Relaxed structures from a DFT study of these cases:
- a 2-atom Cu cluster on bare Si0.5Ge0.5(100), with buckled dimers (p(2×2))
- a single Cu adatom on bare Si0.5Ge0.5(100), with buckled dimers (p(2×2))
- a 3-atom Cu cluster on bare Si0.5Ge0.5(100), with buckled dimers (p(2×2))
- a 4-atom Cu cluster on bare Si0.5Ge0.5(100), with buckled dimers (p(2×2))
- a 5-atom Cu cluster on bare Si0.5Ge0.5(100), with buckled dimers (p(2×2))
- a 6-atom Cu cluster on bare Si0.5Ge0.5(100), with buckled dimers (p(2×2))

They can include metastable forms and reference structures, such as a clean host or a free molecule. Learned potentials proposed many of the starting structures, and made any amorphous part.

A slab (Cu2Ge28H16Si28), relaxed in r2SCAN+rVV10 with the first 32 atoms held:
74
Lattice="11.0667 0 0 0 11.0667 0 0 0 28" pbc="T T F"
H 3.598 0.842 2.015
H 9.121 0.841 2.006
H 4.704 1.916 2.021
H 10.257 1.954 2.036
H 0.807 3.582 2.037
H 6.372 3.599 2.017
H 1.93 4.685 2.029
H 7.483 4.721 2.046
H 9.133 6.326 2.044
H 3.584 6.371 2
H 4.724 7.488 2.036
H 10.237 7.505 2.044
H 0.831 9.102 2.049
H 6.342 9.119 2.042
H 1.928 10.234 2.017
H 7.467 10.225 2.018
Ge 2.767 0 2.959
Ge 8.3 0 2.959
Si 0 2.767 2.959
Ge 5.533 2.767 2.959
Ge 2.767 5.533 2.959
Si 8.3 5.533 2.959
Si 0 8.3 2.959
Si 5.533 8.3 2.959
Si 1.383 1.383 4.343
Ge 6.917 1.383 4.343
Si 4.15 4.15 4.343
Ge 9.683 4.15 4.343
Si 1.383 6.917 4.343
Si 6.917 6.917 4.343
Ge 4.15 9.683 4.343
Ge 9.683 9.683 4.343
Si 2.722 2.804 5.669
Si 0.036 5.521 5.702
Ge 5.553 5.512 5.726
Ge 2.741 8.287 5.739
Si 8.261 8.311 5.684
Si 5.545 11.06 5.709
Ge 11.051 0.058 5.762
Ge 8.339 2.732 5.798
Ge 4.128 1.406 6.989
Ge 9.633 6.892 6.997
Si 1.394 9.717 7.04
Si 1.312 4.083 7.109
Si 6.953 4.149 7.09
Ge 6.959 9.731 7.147
Ge 4.17 6.92 7.191
Si 9.716 1.397 7.264
Si 2.763 0 8.342
Ge 5.512 2.799 8.414
Si 8.257 5.56 8.41
Ge 11.039 8.354 8.354
Si 0.009 2.753 8.641
Ge 2.645 5.402 8.596
Si 5.627 8.383 8.609
Ge 8.348 0.036 8.72
Cu 4.695 6.41 9.579
Si 4.093 9.752 9.787
Si 1.516 1.307 9.888
Si 7.038 6.884 9.897
Ge 1.34 7.006 9.907
Ge 4.155 3.99 10.022
Ge 9.534 4.175 9.977
Si 9.697 9.522 10.016
Ge 6.931 1.589 10.094
Si 4.812 0.726 10.656
Si 10.287 6.295 10.691
Si 0.726 10.314 10.719
Ge 2.538 8.662 11.342
Si 5.781 5.353 11.361
Ge 3.12 2.244 11.539
Ge 8.635 7.881 11.511
Ge 7.698 3.476 11.651
Cu 4.215 6.972 11.98

A slab (Cu2Ge28H16Si28), relaxed in PBEsol with the first 32 atoms held:
74
Lattice="11.0667 0 0 0 11.0667 0 0 0 28" pbc="T T F"
H 3.598 0.842 2.015
H 9.121 0.841 2.006
H 4.704 1.916 2.021
H 10.257 1.954 2.036
H 0.807 3.582 2.037
H 6.372 3.599 2.017
H 1.93 4.685 2.029
H 7.483 4.721 2.046
H 9.133 6.326 2.044
H 3.584 6.371 2
H 4.724 7.488 2.036
H 10.237 7.505 2.044
H 0.831 9.102 2.049
H 6.342 9.119 2.042
H 1.928 10.234 2.017
H 7.467 10.225 2.018
Ge 2.767 0 2.959
Ge 8.3 0 2.959
Si 0 2.767 2.959
Ge 5.533 2.767 2.959
Ge 2.767 5.533 2.959
Si 8.3 5.533 2.959
Si 0 8.3 2.959
Si 5.533 8.3 2.959
Si 1.383 1.383 4.343
Ge 6.917 1.383 4.343
Si 4.15 4.15 4.343
Ge 9.683 4.15 4.343
Si 1.383 6.917 4.343
Si 6.917 6.917 4.343
Ge 4.15 9.683 4.343
Ge 9.683 9.683 4.343
Si 5.533 0.001 5.717
Si 2.711 2.829 5.668
Si 0.055 5.515 5.698
Ge 5.544 5.507 5.724
Ge 2.759 8.255 5.749
Si 8.245 8.323 5.68
Ge 0.004 0.037 5.762
Ge 8.35 2.728 5.799
Ge 4.107 1.431 6.99
Ge 9.658 6.909 6.96
Si 1.351 4.132 7.143
Si 6.947 4.141 7.083
Si 1.419 9.706 7.058
Si 9.761 1.407 7.244
Ge 4.148 6.859 7.224
Ge 6.888 9.681 7.157
Si 2.758 0.021 8.349
Si 8.282 5.567 8.348
Ge 5.58 2.744 8.447
Ge 0.012 8.3 8.381
Ge 8.36 0.006 8.598
Si 0.07 2.78 8.626
Si 5.5 8.29 8.575
Ge 2.748 5.398 8.672
Si 4.069 9.76 9.723
Si 6.956 6.884 9.796
Si 1.566 1.365 9.909
Ge 9.558 4.204 9.905
Si 9.65 9.537 9.901
Ge 6.992 1.482 9.997
Ge 1.367 6.984 10.03
Ge 4.072 3.863 10.136
Si 0.642 10.404 10.543
Si 6.202 4.79 10.567
Si 10.257 6.329 10.772
Si 5.214 0.278 11.066
Ge 2.303 8.854 11.331
Ge 8.48 7.979 11.391
Ge 7.866 3.283 11.538
Ge 3.289 1.974 11.672
Cu 6.732 9.653 11.844
Cu 4.361 9.538 12.15

A slab (Cu2Ge28H16Si28), relaxed in rev-vdW-DF2 with the first 32 atoms held:
74
Lattice="11.0667 0 0 0 11.0667 0 0 0 28" pbc="T T F"
H 3.598 0.842 2.015
H 9.121 0.841 2.006
H 4.704 1.916 2.021
H 10.257 1.954 2.036
H 0.807 3.582 2.037
H 6.372 3.599 2.017
H 1.93 4.685 2.029
H 7.483 4.721 2.046
H 9.133 6.326 2.044
H 3.584 6.371 2
H 4.724 7.488 2.036
H 10.237 7.505 2.044
H 0.831 9.102 2.049
H 6.342 9.119 2.042
H 1.928 10.234 2.017
H 7.467 10.225 2.018
Ge 2.767 0 2.959
Ge 8.3 0 2.959
Si 0 2.767 2.959
Ge 5.533 2.767 2.959
Ge 2.767 5.533 2.959
Si 8.3 5.533 2.959
Si 0 8.3 2.959
Si 5.533 8.3 2.959
Si 1.383 1.383 4.343
Ge 6.917 1.383 4.343
Si 4.15 4.15 4.343
Ge 9.683 4.15 4.343
Si 1.383 6.917 4.343
Si 6.917 6.917 4.343
Ge 4.15 9.683 4.343
Ge 9.683 9.683 4.343
Si 5.533 0.003 5.739
Si 2.713 2.827 5.684
Si 0.058 5.518 5.718
Ge 5.547 5.506 5.741
Si 8.245 8.318 5.7
Ge 0.008 0.037 5.788
Ge 8.347 2.729 5.825
Ge 2.753 8.258 5.771
Ge 4.109 1.435 7.034
Ge 9.66 6.908 7.005
Si 6.945 4.145 7.126
Si 1.424 9.71 7.108
Si 1.349 4.127 7.169
Ge 6.884 9.677 7.195
Si 9.759 1.406 7.282
Ge 4.154 6.867 7.26
Si 2.771 0.017 8.412
Si 8.281 5.563 8.405
Ge 5.583 2.752 8.519
Ge 0.016 8.302 8.453
Si 5.497 8.292 8.644
Ge 8.355 0.009 8.657
Si 0.07 2.776 8.667
Ge 2.752 5.394 8.714
Si 4.073 9.762 9.817
Si 6.952 6.872 9.867
Si 1.554 1.357 9.967
Ge 9.56 4.192 9.975
Si 9.638 9.539 9.984
Ge 6.986 1.476 10.097
Ge 1.38 6.967 10.117
Ge 4.057 3.874 10.228
Si 6.186 4.804 10.719
Si 0.615 10.416 10.667
Si 10.28 6.298 10.891
Si 5.199 0.27 11.188
Ge 2.311 8.852 11.437
Ge 8.468 7.973 11.491
Ge 7.887 3.267 11.68
Ge 3.24 1.993 11.797
Cu 6.747 9.69 12.073
Cu 4.361 9.534 12.346

A slab (Cu2Ge28H16Si28), relaxed in PBEsol with the first 32 atoms held:
74
Lattice="11.0667 0 0 0 11.0667 0 0 0 28" pbc="T T F"
H 3.598 0.842 2.015
H 9.121 0.841 2.006
H 4.704 1.916 2.021
H 10.257 1.954 2.036
H 0.807 3.582 2.037
H 6.372 3.599 2.017
H 1.93 4.685 2.029
H 7.483 4.721 2.046
H 9.133 6.326 2.044
H 3.584 6.371 2
H 4.724 7.488 2.036
H 10.237 7.505 2.044
H 0.831 9.102 2.049
H 6.342 9.119 2.042
H 1.928 10.234 2.017
H 7.467 10.225 2.018
Ge 2.767 0 2.959
Ge 8.3 0 2.959
Si 0 2.767 2.959
Ge 5.533 2.767 2.959
Ge 2.767 5.533 2.959
Si 8.3 5.533 2.959
Si 0 8.3 2.959
Si 5.533 8.3 2.959
Si 1.383 1.383 4.343
Ge 6.917 1.383 4.343
Si 4.15 4.15 4.343
Ge 9.683 4.15 4.343
Si 1.383 6.917 4.343
Si 6.917 6.917 4.343
Ge 4.15 9.683 4.343
Ge 9.683 9.683 4.343
Si 5.53 0 5.721
Si 2.716 2.82 5.677
Si 0.061 5.505 5.699
Ge 5.536 5.521 5.715
Ge 2.741 8.271 5.742
Si 8.268 8.299 5.688
Ge 0.015 0.029 5.769
Ge 8.331 2.744 5.79
Ge 4.098 1.408 7.008
Ge 9.665 6.883 6.971
Si 6.925 4.155 7.072
Si 1.417 9.694 7.09
Ge 6.888 9.659 7.144
Si 9.773 1.446 7.208
Si 1.356 4.125 7.154
Ge 4.094 6.839 7.2
Si 8.28 5.543 8.345
Ge 5.567 2.759 8.421
Ge 0.001 8.268 8.396
Si 2.786 11.048 8.397
Ge 8.447 0.067 8.631
Si 0.07 2.779 8.637
Si 5.436 8.215 8.604
Ge 2.71 5.421 8.705
Cu 6.356 10.201 9.538
Si 6.958 6.855 9.79
Si 1.536 1.322 9.915
Ge 9.577 4.23 9.903
Si 9.699 9.55 9.919
Si 4.025 9.733 9.87
Ge 6.916 1.535 10.023
Ge 4.076 3.878 10.126
Ge 1.418 7.068 10.094
Si 6.218 4.773 10.596
Si 0.737 10.316 10.591
Si 10.306 6.364 10.767
Si 5.267 0.2 11.336
Ge 8.482 7.992 11.358
Ge 3.298 1.959 11.622
Ge 7.901 3.286 11.567
Ge 2.447 8.845 11.55
Cu 6.81 9.65 11.955

A slab (Cu2Ge28H16Si28), relaxed in rev-vdW-DF2 with the first 32 atoms held:
74
Lattice="11.0667 0 0 0 11.0667 0 0 0 28" pbc="T T F"
H 3.598 0.842 2.015
H 9.121 0.841 2.006
H 4.704 1.916 2.021
H 10.257 1.954 2.036
H 0.807 3.582 2.037
H 6.372 3.599 2.017
H 1.93 4.685 2.029
H 7.483 4.721 2.046
H 9.133 6.326 2.044
H 3.584 6.371 2
H 4.724 7.488 2.036
H 10.237 7.505 2.044
H 0.831 9.102 2.049
H 6.342 9.119 2.042
H 1.928 10.234 2.017
H 7.467 10.225 2.018
Ge 2.767 0 2.959
Ge 8.3 0 2.959
Si 0 2.767 2.959
Ge 5.533 2.767 2.959
Ge 2.767 5.533 2.959
Si 8.3 5.533 2.959
Si 0 8.3 2.959
Si 5.533 8.3 2.959
Si 1.383 1.383 4.343
Ge 6.917 1.383 4.343
Si 4.15 4.15 4.343
Ge 9.683 4.15 4.343
Si 1.383 6.917 4.343
Si 6.917 6.917 4.343
Ge 4.15 9.683 4.343
Ge 9.683 9.683 4.343
Si 5.533 0.002 5.745
Si 2.719 2.818 5.695
Si 0.064 5.508 5.719
Ge 5.541 5.518 5.731
Si 8.267 8.295 5.708
Ge 0.017 0.033 5.789
Ge 8.329 2.744 5.816
Ge 2.737 8.273 5.764
Ge 9.675 6.893 7.018
Ge 4.111 1.419 7.055
Si 6.93 4.164 7.114
Si 1.427 9.71 7.13
Si 9.776 1.447 7.244
Si 1.357 4.122 7.179
Ge 4.103 6.844 7.234
Ge 6.889 9.658 7.189
Si 8.286 5.545 8.401
Ge 5.58 2.776 8.503
Ge 0.012 8.295 8.462
Si 2.797 11.055 8.452
Ge 8.45 0.072 8.689
Si 0.074 2.774 8.676
Ge 2.713 5.419 8.746
Si 5.436 8.217 8.667
Cu 6.353 10.21 9.648
Si 6.947 6.832 9.857
Si 4.021 9.734 9.946
Si 1.525 1.312 9.97
Ge 9.584 4.217 9.979
Si 9.685 9.554 10.011
Ge 6.933 1.55 10.126
Ge 4.045 3.878 10.228
Ge 1.435 7.067 10.166
Si 6.186 4.783 10.749
Si 0.709 10.326 10.72
Si 10.326 6.339 10.864
Si 5.245 0.223 11.443
Ge 8.466 7.971 11.464
Ge 7.925 3.288 11.718
Ge 2.465 8.837 11.674
Ge 3.231 1.979 11.769
Cu 6.787 9.676 12.125

A slab (Cu3Ge28H16Si28, net moment 1 μB), relaxed in r2SCAN+rVV10 with the first 32 atoms held:
75
Lattice="11.0667 0 0 0 11.0667 0 0 0 28" pbc="T T F"
H 3.598 0.842 2.015
H 9.121 0.841 2.006
H 4.704 1.916 2.021
H 10.257 1.954 2.036
H 0.807 3.582 2.037
H 6.372 3.599 2.017
H 1.93 4.685 2.029
H 7.483 4.721 2.046
H 9.133 6.326 2.044
H 3.584 6.371 2
H 4.724 7.488 2.036
H 10.237 7.505 2.044
H 0.831 9.102 2.049
H 6.342 9.119 2.042
H 1.928 10.234 2.017
H 7.467 10.225 2.018
Ge 2.767 0 2.959
Ge 8.3 0 2.959
Si 0 2.767 2.959
Ge 5.533 2.767 2.959
Ge 2.767 5.533 2.959
Si 8.3 5.533 2.959
Si 0 8.3 2.959
Si 5.533 8.3 2.959
Si 1.383 1.383 4.343
Ge 6.917 1.383 4.343
Si 4.15 4.15 4.343
Ge 9.683 4.15 4.343
Si 1.383 6.917 4.343
Si 6.917 6.917 4.343
Ge 4.15 9.683 4.343
Ge 9.683 9.683 4.343
Si 5.531 -0.001 5.718
Si 2.721 2.817 5.688
Si 0.054 5.514 5.72
Ge 5.535 5.511 5.722
Ge 2.742 8.276 5.736
Si 8.286 8.281 5.692
Ge 0.003 0.048 5.759
Ge 8.331 2.75 5.785
Ge 4.116 1.413 7.011
Ge 9.674 6.894 7.017
Si 6.941 4.154 7.079
Ge 6.901 9.65 7.119
Si 1.405 9.713 7.056
Si 9.774 1.464 7.21
Si 1.358 4.123 7.165
Ge 4.093 6.845 7.192
Si 2.761 0.001 8.362
Ge 5.589 2.741 8.437
Si 8.302 5.516 8.377
Ge 0.061 8.29 8.396
Ge 8.467 0.049 8.611
Si 5.465 8.2 8.576
Si 0.053 2.798 8.669
Ge 2.712 5.429 8.705
Cu 6.326 10.262 9.473
Si 6.985 6.863 9.809
Si 4.003 9.695 9.769
Si 1.575 1.366 9.912
Si 9.736 9.558 9.908
Ge 7.003 1.544 10.036
Ge 9.579 4.239 9.956
Ge 4.131 3.922 10.089
Ge 1.254 6.932 10.053
Si 6.239 4.813 10.683
Si 0.703 10.411 10.651
Si 5.18 0.28 11.222
Si 10.341 6.171 11.233
Ge 8.52 8.001 11.332
Ge 2.324 8.745 11.372
Ge 3.289 2.07 11.612
Ge 7.931 3.271 11.607
Cu 6.756 9.599 11.927
Cu 4.345 9.502 12.238

A slab (Cu3Ge28H16Si28, net moment 1 μB), relaxed in r2SCAN+rVV10 with the first 32 atoms held:
75
Lattice="11.0667 0 0 0 11.0667 0 0 0 28" pbc="T T F"
H 3.598 0.842 2.015
H 9.121 0.841 2.006
H 4.704 1.916 2.021
H 10.257 1.954 2.036
H 0.807 3.582 2.037
H 6.372 3.599 2.017
H 1.93 4.685 2.029
H 7.483 4.721 2.046
H 9.133 6.326 2.044
H 3.584 6.371 2
H 4.724 7.488 2.036
H 10.237 7.505 2.044
H 0.831 9.102 2.049
H 6.342 9.119 2.042
H 1.928 10.234 2.017
H 7.467 10.225 2.018
Ge 2.767 0 2.959
Ge 8.3 0 2.959
Si 0 2.767 2.959
Ge 5.533 2.767 2.959
Ge 2.767 5.533 2.959
Si 8.3 5.533 2.959
Si 0 8.3 2.959
Si 5.533 8.3 2.959
Si 1.383 1.383 4.343
Ge 6.917 1.383 4.343
Si 4.15 4.15 4.343
Ge 9.683 4.15 4.343
Si 1.383 6.917 4.343
Si 6.917 6.917 4.343
Ge 4.15 9.683 4.343
Ge 9.683 9.683 4.343
Si 2.728 2.817 5.682
Si 0.067 5.508 5.699
Ge 5.527 5.519 5.727
Ge 2.745 8.271 5.747
Si 8.26 8.306 5.677
Si 5.543 11.058 5.708
Ge 11.065 0.045 5.762
Ge 8.331 2.741 5.791
Ge 4.126 1.398 6.995
Ge 9.682 6.904 6.958
Si 6.922 4.139 7.081
Si 1.4 9.713 7.067
Ge 6.903 9.675 7.141
Si 9.748 1.433 7.231
Si 1.371 4.134 7.16
Ge 4.12 6.872 7.224
Si 8.286 5.555 8.309
Si 2.756 0.02 8.363
Ge 0 8.309 8.38
Ge 5.493 2.807 8.451
Si 5.505 8.298 8.55
Ge 8.364 0.025 8.583
Si 0.074 2.766 8.632
Ge 2.719 5.433 8.706
Si 6.955 6.842 9.706
Si 4.063 9.746 9.728
Si 1.605 1.398 9.939
Ge 9.658 4.312 9.887
Si 9.721 9.626 9.9
Ge 6.819 1.32 9.985
Ge 1.248 6.964 10.004
Ge 4.118 3.942 10.128
Si 0.715 10.44 10.634
Ge 7.556 3.502 10.824
Si 5.085 0.215 11.221
Si 5.889 5.237 11.17
Si 10.364 6.205 11.215
Ge 8.549 7.973 11.215
Ge 2.321 8.765 11.282
Ge 3.256 2.107 11.71
Cu 6.803 9.672 11.913
Cu 6.342 7.298 12.047
Cu 4.492 9.159 12.065

A slab (Cu3Ge28H16Si28, net moment 1 μB), relaxed in r2SCAN+rVV10 with the first 32 atoms held:
75
Lattice="11.0667 0 0 0 11.0667 0 0 0 28" pbc="T T F"
H 3.598 0.842 2.015
H 9.121 0.841 2.006
H 4.704 1.916 2.021
H 10.257 1.954 2.036
H 0.807 3.582 2.037
H 6.372 3.599 2.017
H 1.93 4.685 2.029
H 7.483 4.721 2.046
H 9.133 6.326 2.044
H 3.584 6.371 2
H 4.724 7.488 2.036
H 10.237 7.505 2.044
H 0.831 9.102 2.049
H 6.342 9.119 2.042
H 1.928 10.234 2.017
H 7.467 10.225 2.018
Ge 2.767 0 2.959
Ge 8.3 0 2.959
Si 0 2.767 2.959
Ge 5.533 2.767 2.959
Ge 2.767 5.533 2.959
Si 8.3 5.533 2.959
Si 0 8.3 2.959
Si 5.533 8.3 2.959
Si 1.383 1.383 4.343
Ge 6.917 1.383 4.343
Si 4.15 4.15 4.343
Ge 9.683 4.15 4.343
Si 1.383 6.917 4.343
Si 6.917 6.917 4.343
Ge 4.15 9.683 4.343
Ge 9.683 9.683 4.343
Si 2.738 2.806 5.669
Si 0.051 5.533 5.702
Ge 5.523 5.538 5.728
Si 8.269 8.288 5.683
Si 5.544 11.047 5.708
Ge 0.006 0.035 5.761
Ge 8.3 2.764 5.791
Ge 2.758 8.268 5.752
Ge 4.112 1.371 6.989
Ge 9.667 6.907 7.011
Si 1.428 4.19 7.104
Si 6.912 4.173 7.084
Ge 6.839 9.585 7.136
Si 1.393 9.681 7.07
Si 9.705 1.41 7.189
Ge 4.168 6.92 7.256
Ge 5.468 2.811 8.392
Si 8.242 5.575 8.367
Ge 11.011 8.367 8.424
Si 2.772 11.037 8.358
Si 0.094 2.866 8.509
Ge 8.201 10.988 8.602
Ge 2.731 5.545 8.697
Si 5.525 8.266 8.729
Cu 10.312 0.806 9.442
Si 1.548 1.37 9.75
Ge 9.639 4.238 9.811
Ge 6.886 1.497 9.935
Si 3.973 9.7 9.921
Si 7.052 6.833 9.951
Si 9.648 9.545 9.993
Ge 4.256 4.12 10.063
Ge 1.389 7.148 10.064
Si 4.806 0.654 10.663
Si 10.331 6.35 10.68
Si 6.251 4.949 11.18
Si 0.305 10.744 11.202
Ge 3.229 2.316 11.416
Ge 8.071 3.12 11.406
Ge 8.643 7.89 11.512
Ge 2.245 8.979 11.596
Cu 9.813 1.45 11.907
Cu 1.162 1.55 12.142

A slab (Cu3Ge28H16Si28, net moment 1 μB), relaxed in r2SCAN+rVV10 with the first 32 atoms held:
75
Lattice="11.0667 0 0 0 11.0667 0 0 0 28" pbc="T T F"
H 3.598 0.842 2.015
H 9.121 0.841 2.006
H 4.704 1.916 2.021
H 10.257 1.954 2.036
H 0.807 3.582 2.037
H 6.372 3.599 2.017
H 1.93 4.685 2.029
H 7.483 4.721 2.046
H 9.133 6.326 2.044
H 3.584 6.371 2
H 4.724 7.488 2.036
H 10.237 7.505 2.044
H 0.831 9.102 2.049
H 6.342 9.119 2.042
H 1.928 10.234 2.017
H 7.467 10.225 2.018
Ge 2.767 0 2.959
Ge 8.3 0 2.959
Si 0 2.767 2.959
Ge 5.533 2.767 2.959
Ge 2.767 5.533 2.959
Si 8.3 5.533 2.959
Si 0 8.3 2.959
Si 5.533 8.3 2.959
Si 1.383 1.383 4.343
Ge 6.917 1.383 4.343
Si 4.15 4.15 4.343
Ge 9.683 4.15 4.343
Si 1.383 6.917 4.343
Si 6.917 6.917 4.343
Ge 4.15 9.683 4.343
Ge 9.683 9.683 4.343
Si 5.549 0.001 5.714
Si 2.731 2.797 5.671
Si 0.048 5.509 5.697
Ge 5.548 5.516 5.718
Ge 2.715 8.309 5.739
Si 8.271 8.301 5.684
Ge 11.052 0.053 5.768
Ge 8.338 2.728 5.799
Ge 4.12 1.396 7.008
Ge 9.661 6.883 6.988
Si 1.318 4.067 7.11
Si 6.937 4.144 7.079
Si 1.374 9.716 7.079
Ge 6.976 9.737 7.137
Ge 4.158 6.939 7.159
Si 9.722 1.401 7.268
Si 2.742 0.016 8.368
Ge 5.503 2.813 8.429
Si 8.288 5.527 8.365
Ge 10.985 8.36 8.382
Ge 2.618 5.438 8.582
Si 5.601 8.408 8.567
Ge 8.35 0.046 8.727
Si 0.036 2.73 8.657
Cu 4.733 6.349 9.497
Si 7.062 6.911 9.77
Si 4.082 9.756 9.793
Si 1.517 1.274 9.926
Ge 1.344 7.04 9.914
Ge 4.071 3.976 10.031
Ge 9.518 4.14 9.953
Si 9.806 9.633 10.023
Ge 6.913 1.587 10.085
Si 4.792 0.732 10.664
Si 10.339 6.226 10.688
Si 0.685 10.455 11.114
Si 5.853 5.26 11.245
Ge 8.763 7.916 11.374
Ge 2.548 8.672 11.361
Ge 3.096 2.238 11.567
Ge 7.731 3.424 11.65
Cu 4.297 7.03 11.929
Cu 6.719 7.145 12.169

A slab (Cu3Ge28H16Si28, net moment 1 μB), relaxed in PBEsol with the first 32 atoms held:
75
Lattice="11.0667 0 0 0 11.0667 0 0 0 28" pbc="T T F"
H 3.598 0.842 2.015
H 9.121 0.841 2.006
H 4.704 1.916 2.021
H 10.257 1.954 2.036
H 0.807 3.582 2.037
H 6.372 3.599 2.017
H 1.93 4.685 2.029
H 7.483 4.721 2.046
H 9.133 6.326 2.044
H 3.584 6.371 2
H 4.724 7.488 2.036
H 10.237 7.505 2.044
H 0.831 9.102 2.049
H 6.342 9.119 2.042
H 1.928 10.234 2.017
H 7.467 10.225 2.018
Ge 2.767 0 2.959
Ge 8.3 0 2.959
Si 0 2.767 2.959
Ge 5.533 2.767 2.959
Ge 2.767 5.533 2.959
Si 8.3 5.533 2.959
Si 0 8.3 2.959
Si 5.533 8.3 2.959
Si 1.383 1.383 4.343
Ge 6.917 1.383 4.343
Si 4.15 4.15 4.343
Ge 9.683 4.15 4.343
Si 1.383 6.917 4.343
Si 6.917 6.917 4.343
Ge 4.15 9.683 4.343
Ge 9.683 9.683 4.343
Si 2.726 2.818 5.677
Si 0.071 5.505 5.696
Ge 5.529 5.517 5.729
Si 8.258 8.305 5.677
Si 5.543 11.058 5.707
Ge 11.065 0.044 5.766
Ge 8.332 2.741 5.797
Ge 2.743 8.27 5.752
Ge 4.127 1.402 6.993
Ge 9.683 6.9 6.957
Si 6.918 4.135 7.092
Si 1.398 9.712 7.078
Ge 6.902 9.675 7.138
Si 9.753 1.436 7.235
Si 1.371 4.131 7.151
Ge 4.118 6.869 7.229
Si 8.279 5.558 8.314
Si 2.752 0.026 8.363
Ge 11.053 8.313 8.396
Ge 5.494 2.801 8.471
Si 5.501 8.307 8.547
Ge 8.361 0.025 8.578
Si 0.083 2.767 8.626
Ge 2.715 5.418 8.709
Si 6.941 6.849 9.7
Si 4.053 9.74 9.722
Si 1.619 1.413 9.936
Ge 9.681 4.325 9.885
Si 9.705 9.632 9.913
Ge 6.821 1.304 10.003
Ge 1.246 6.953 10.01
Ge 4.102 3.926 10.146
Si 0.721 10.439 10.584
Ge 7.551 3.517 10.783
Si 5.07 0.204 11.224
Si 5.875 5.246 11.153
Si 10.35 6.227 11.219
Ge 8.522 7.979 11.226
Ge 2.315 8.766 11.275
Ge 3.259 2.08 11.729
Cu 6.785 9.67 11.863
Cu 6.312 7.304 12.035
Cu 4.486 9.142 12.056

A slab (Cu3Ge28H16Si28, net moment 1 μB), relaxed in rev-vdW-DF2 with the first 32 atoms held:
75
Lattice="11.0667 0 0 0 11.0667 0 0 0 28" pbc="T T F"
H 3.598 0.842 2.015
H 9.121 0.841 2.006
H 4.704 1.916 2.021
H 10.257 1.954 2.036
H 0.807 3.582 2.037
H 6.372 3.599 2.017
H 1.93 4.685 2.029
H 7.483 4.721 2.046
H 9.133 6.326 2.044
H 3.584 6.371 2
H 4.724 7.488 2.036
H 10.237 7.505 2.044
H 0.831 9.102 2.049
H 6.342 9.119 2.042
H 1.928 10.234 2.017
H 7.467 10.225 2.018
Ge 2.767 0 2.959
Ge 8.3 0 2.959
Si 0 2.767 2.959
Ge 5.533 2.767 2.959
Ge 2.767 5.533 2.959
Si 8.3 5.533 2.959
Si 0 8.3 2.959
Si 5.533 8.3 2.959
Si 1.383 1.383 4.343
Ge 6.917 1.383 4.343
Si 4.15 4.15 4.343
Ge 9.683 4.15 4.343
Si 1.383 6.917 4.343
Si 6.917 6.917 4.343
Ge 4.15 9.683 4.343
Ge 9.683 9.683 4.343
Si 2.728 2.817 5.694
Si 0.072 5.51 5.715
Si 8.256 8.302 5.695
Si 5.543 11.059 5.728
Ge 0.002 0.045 5.789
Ge 8.329 2.744 5.825
Ge 5.531 5.516 5.75
Ge 2.74 8.271 5.775
Ge 4.133 1.406 7.034
Ge 9.684 6.905 6.999
Si 6.924 4.146 7.139
Si 1.405 9.72 7.121
Si 1.372 4.131 7.179
Ge 6.895 9.668 7.176
Si 9.753 1.435 7.271
Ge 4.125 6.876 7.271
Si 2.769 0.022 8.422
Si 8.28 5.568 8.377
Ge 5.5 2.812 8.54
Ge 11.066 8.316 8.459
Ge 8.365 0.019 8.634
Si 5.503 8.306 8.623
Si 0.082 2.765 8.666
Ge 2.719 5.418 8.759
Si 6.948 6.853 9.792
Si 4.059 9.741 9.816
Si 1.604 1.405 9.988
Ge 9.681 4.318 9.952
Si 9.695 9.623 9.996
Ge 6.821 1.288 10.093
Ge 1.251 6.944 10.097
Ge 4.093 3.933 10.236
Si 0.691 10.451 10.705
Ge 7.567 3.495 10.921
Si 5.06 0.199 11.339
Si 5.878 5.265 11.253
Ge 8.523 7.967 11.346
Si 10.376 6.188 11.351
Ge 2.319 8.769 11.388
Ge 3.21 2.094 11.846
Cu 6.792 9.678 12.054
Cu 6.297 7.281 12.268
Cu 4.467 9.152 12.271

A slab (Cu3Ge28H16Si28, net moment 1 μB), relaxed in PBEsol with the first 32 atoms held:
75
Lattice="11.0667 0 0 0 11.0667 0 0 0 28" pbc="T T F"
H 3.598 0.842 2.015
H 9.121 0.841 2.006
H 4.704 1.916 2.021
H 10.257 1.954 2.036
H 0.807 3.582 2.037
H 6.372 3.599 2.017
H 1.93 4.685 2.029
H 7.483 4.721 2.046
H 9.133 6.326 2.044
H 3.584 6.371 2
H 4.724 7.488 2.036
H 10.237 7.505 2.044
H 0.831 9.102 2.049
H 6.342 9.119 2.042
H 1.928 10.234 2.017
H 7.467 10.225 2.018
Ge 2.767 0 2.959
Ge 8.3 0 2.959
Si 0 2.767 2.959
Ge 5.533 2.767 2.959
Ge 2.767 5.533 2.959
Si 8.3 5.533 2.959
Si 0 8.3 2.959
Si 5.533 8.3 2.959
Si 1.383 1.383 4.343
Ge 6.917 1.383 4.343
Si 4.15 4.15 4.343
Ge 9.683 4.15 4.343
Si 1.383 6.917 4.343
Si 6.917 6.917 4.343
Ge 4.15 9.683 4.343
Ge 9.683 9.683 4.343
Si 2.736 2.81 5.664
Si 0.053 5.532 5.7
Ge 5.526 5.534 5.729
Si 8.27 8.286 5.681
Si 5.545 11.046 5.708
Ge 0.007 0.034 5.762
Ge 8.301 2.762 5.797
Ge 2.756 8.266 5.757
Ge 4.097 1.361 6.986
Ge 9.663 6.901 7.013
Si 1.433 4.194 7.099
Si 6.904 4.164 7.092
Ge 6.833 9.577 7.132
Si 1.383 9.674 7.076
Si 9.71 1.407 7.192
Ge 4.172 6.915 7.256
Ge 5.461 2.791 8.403
Si 8.243 5.562 8.369
Ge 11.001 8.362 8.442
Si 2.765 11.027 8.361
Si 0.106 2.859 8.496
Ge 8.203 10.982 8.598
Ge 2.73 5.548 8.703
Si 5.526 8.259 8.73
Cu 10.32 0.8 9.437
Si 1.558 1.379 9.749
Ge 9.667 4.242 9.798
Si 7.062 6.837 9.945
Si 3.977 9.699 9.912
Ge 6.922 1.503 9.952
Si 9.627 9.536 10.007
Ge 4.258 4.122 10.075
Ge 1.422 7.174 10.087
Si 4.812 0.67 10.618
Si 10.337 6.382 10.632
Si 6.283 4.934 11.158
Si 0.301 10.732 11.197
Ge 3.243 2.309 11.436
Ge 8.114 3.131 11.421
Ge 8.639 7.875 11.536
Ge 2.255 9.025 11.617
Cu 9.835 1.45 11.876
Cu 1.179 1.529 12.134
